Relaxed structures: In0.25Ga0.75As0.3125P0.6875/In0.4375Al0.5625P on GaAs(001)

Each layer is strained to the substrate's lattice, and an alloy is one quasirandom cell.

A superlattice of the two layers (Al14As6Ga17In17P42), relaxed in r2SCAN:
96
Lattice="7.9917 0 0 0 7.9917 0 0 0 33.6204" pbc="T T T"
In 0.076 7.977 0.649
Ga 0.032 4.008 0.677
Ga 3.965 4.005 0.736
Ga 3.92 7.975 0.713
P 6.009 4.016 1.947
P 1.989 3.991 2.114
As 5.914 7.974 2.052
P 2.078 0.004 2.202
Ga 2.012 2.015 3.524
In 5.991 2.07 3.532
Ga 2.013 5.976 3.498
In 5.988 5.921 3.572
P 0.098 2.011 4.948
P 0.124 5.98 4.929
P 3.905 2.024 4.963
P 3.877 5.968 4.958
Ga 0.016 7.977 6.232
Ga 3.983 7.986 6.246
Ga 0.061 4.01 6.27
Ga 3.94 4.001 6.286
P 5.992 4.076 7.512
P 6.003 7.911 7.532
P 2.002 3.99 7.649
As 1.989 0.014 7.684
Ga 5.982 5.976 8.931
In 6.022 2.012 8.996
Ga 1.968 2.075 9.032
Ga 2.004 5.928 8.99
P 0.107 2.113 10.444
As 0.001 5.892 10.356
As 3.984 5.976 10.41
As 3.892 2.01 10.496
In 0.107 0.024 11.843
Ga 3.891 7.973 11.845
Ga 0.052 3.978 11.885
Ga 3.964 4.008 11.889
P 5.993 3.977 13.111
As 5.89 0.015 13.172
P 2.027 4.008 13.31
P 2.111 7.98 13.396
Ga 2.066 2.014 14.699
In 5.937 2.052 14.729
In 5.951 5.937 14.679
Ga 2.058 5.976 14.704
P 0.11 2.002 16.025
P 0.093 5.986 16.002
P 3.89 2.011 16.241
P 3.919 5.977 16.201
In 0.024 4.006 17.546
Al 3.964 4.01 17.543
In 0.015 7.978 17.533
Al 3.971 7.973 17.545
P 5.881 3.991 18.945
P 5.893 0.003 18.969
P 2.108 4.087 18.967
P 2.094 7.899 18.975
Al 5.943 2.013 20.301
Al 2.044 5.982 20.345
Al 5.946 5.978 20.283
In 2.049 2.007 20.385
P 7.974 5.897 21.562
P 7.861 2.095 21.683
P 4.014 5.994 21.698
P 4.135 1.996 21.824
Al 7.948 4.032 23.046
Al 4.032 4.029 23.064
Al 4.036 7.957 23.067
In 7.943 7.956 23.059
P 2.002 3.998 24.305
P 2.104 0.001 24.396
P 5.981 4.11 24.431
P 5.877 7.884 24.523
In 2.058 2.022 25.903
In 5.941 2.02 25.898
In 2.056 5.973 25.902
Al 5.948 5.977 25.899
P 7.883 5.993 27.219
P 7.99 1.997 27.341
P 4.121 5.983 27.418
P 4.006 2.002 27.541
Al 4.039 4.028 28.789
In 7.932 4.035 28.803
Al 4.038 7.954 28.807
In 7.943 7.95 28.806
P 2.104 4.123 30.109
P 2.096 7.868 30.155
P 5.865 4 30.297
P 5.886 7.986 30.322
In 2.051 2.024 31.508
Al 5.931 2.013 31.626
Al 2.044 5.968 31.558
Al 5.936 5.977 31.637
P 0.029 5.889 32.828
P 7.932 2.102 32.894
P 3.95 5.985 32.992
P 4.04 2 33.062
